Relaxed structures from a DFT study of B on Si's site next to Ge on Si's site in SiO2 (P3221)

They can include metastable forms, forms that only their symmetry keeps from distorting, and reference structures, such as a clean host or a free molecule. Many lattices were held, and may come from another functional. Learned potentials proposed many of the starting structures, and made any amorphous part.

A supercell with the defect (1 B, 1 Ge, 96 O and 46 Si atoms, charge -1), relaxed in r2SCAN:
144
Lattice="-12.2981 4.2602 0 -2.4596 -12.7805 0 7.3788 4.2602 10.8321" pbc="T T T"
Si -8.571 -6.252 0.003
Si -1.153 -1.988 0.007
Si -8.532 2.298 -0.001
O -4.573 -10.226 0.496
O -12.024 -6.069 0.472
O -7.095 -6.042 0.63
O -9.524 -1.748 0.629
O -4.616 -1.74 0.637
O -11.989 2.487 0.648
O -7.059 2.511 0.635
O -2.154 -6.002 0.673
O -1.86 -11.111 1.125
O -4.622 -6.775 1.15
O -9.574 -6.727 1.166
O -11.983 -2.475 1.166
O -7.072 -2.512 1.152
O -2.158 -2.495 1.168
O -9.516 1.769 1.171
O -4.583 1.781 1.161
Ge -3.443 -10.822 1.693
Si -11.1 -6.49 1.695
Si -6.083 -6.541 1.786
Si -1.143 -6.519 1.821
Si -8.533 -2.268 1.794
Si -3.62 -2.263 1.801
Si -10.977 2.008 1.813
Si -6.052 2.002 1.794
O -11.518 -7.869 2.445
O -6.599 -7.922 2.437
O -4.153 -3.663 2.398
O -9.068 -3.644 2.434
O -1.657 0.483 2.367
O -6.575 0.609 2.426
O -1.673 -7.882 2.485
O -11.491 0.619 2.454
O -11.022 -5.347 2.868
O -3.548 -9.675 3.022
O -6.016 -5.422 2.954
O -1.069 -5.395 2.983
O -3.572 -1.173 2.993
O -8.453 -1.147 2.957
O 1.393 -1.148 2.99
O -6.001 3.099 2.981
Si -7.523 -8.531 3.614
Si -2.607 -8.524 3.635
Si -10.051 -4.27 3.561
Si -5.078 -4.269 3.577
Si -0.137 -4.247 3.617
Si -7.516 -0.001 3.594
Si -2.605 -0.01 3.573
Si -9.967 4.274 3.607
O -10.936 -3.097 4.236
O -6.009 -3.114 4.208
O -1.08 -3.098 4.242
O -8.453 1.145 4.229
O -3.524 1.165 4.193
O -8.445 -7.385 4.266
O -3.562 -7.393 4.291
O 1.381 1.128 4.292
O -9.132 -4.913 4.73
O -4.13 -4.868 4.739
O -1.649 -9.121 4.798
O 0.793 -4.858 4.791
O -6.591 -0.621 4.766
O -1.709 -0.606 4.785
O -9.009 3.644 4.763
O -4.131 3.639 4.784
Si 1.312 -6.254 5.418
Si -8.541 -6.249 5.409
Si -3.626 -6.241 5.42
Si -6.075 -2.016 5.395
Si -1.177 -1.989 5.415
Si -8.528 2.246 5.414
Si -3.604 2.244 5.396
Si 1.322 2.269 5.431
O -2.158 -6.008 6.045
O -4.62 -1.785 6.042
O -2.148 2.485 6.046
O -7.095 -5.952 6.063
O -9.533 -1.764 6.071
O 0.278 -1.734 6.06
O -7.087 2.403 6.117
O 2.787 2.504 6.065
O -7.084 -2.547 6.535
O 2.726 -2.513 6.542
O 0.299 -6.756 6.576
O -4.635 -6.68 6.602
O -2.169 -2.52 6.573
O -4.603 1.717 6.553
O 0.323 1.788 6.609
O -7.058 6.01 6.589
Si -1.163 -6.518 7.211
Si -8.514 -2.272 7.228
Si -3.627 -2.265 7.227
Si 1.283 -2.265 7.207
Si -1.151 2.01 7.224
Si 3.78 1.984 7.228
Si -6.094 -6.427 7.25
Si -6.042 1.931 7.264
O 0.744 -3.644 7.844
O 3.251 0.593 7.85
O -1.688 -7.903 7.85
O 3.228 -7.915 7.853
O -4.145 -3.629 7.897
O -1.654 0.629 7.875
O -4.143 4.951 7.873
O -6.477 0.56 7.985
O -3.542 -1.106 8.343
O -1.119 -5.403 8.378
O 3.899 -5.418 8.376
O -6.044 -5.317 8.418
O 1.371 -1.157 8.379
O -5.957 3.116 8.366
O -1.117 3.144 8.377
O 3.84 3.089 8.404
Si 2.301 -8.521 9.028
Si -0.192 -4.249 9.016
Si -2.619 0.017 9.023
Si 2.325 -0.029 9.02
Si -5.064 4.286 9.02
Si -0.165 4.274 9.022
Si -5.122 -4.153 9.097
Si -7.415 -0.119 9.145
O 1.334 -7.386 9.645
O -3.546 1.18 9.648
O 3.922 -3.187 9.707
O -1.125 -3.102 9.655
O -6.02 -2.996 9.703
O 1.404 1.123 9.674
O -6.024 5.408 9.674
O -1.079 5.429 9.672
O 0.743 -4.871 10.174
O -4.158 -4.849 10.211
O 3.265 -0.672 10.16
O -1.683 -0.596 10.189
O 0.773 3.628 10.169
O -4.124 3.677 10.189
O 5.696 3.655 10.201
O -6.59 -0.765 10.341
Si 1.317 -6.245 10.799
B -6.009 -2.028 10.81
Si 3.792 -2.046 10.83
Si -3.611 2.285 10.825
Si 1.31 2.255 10.822
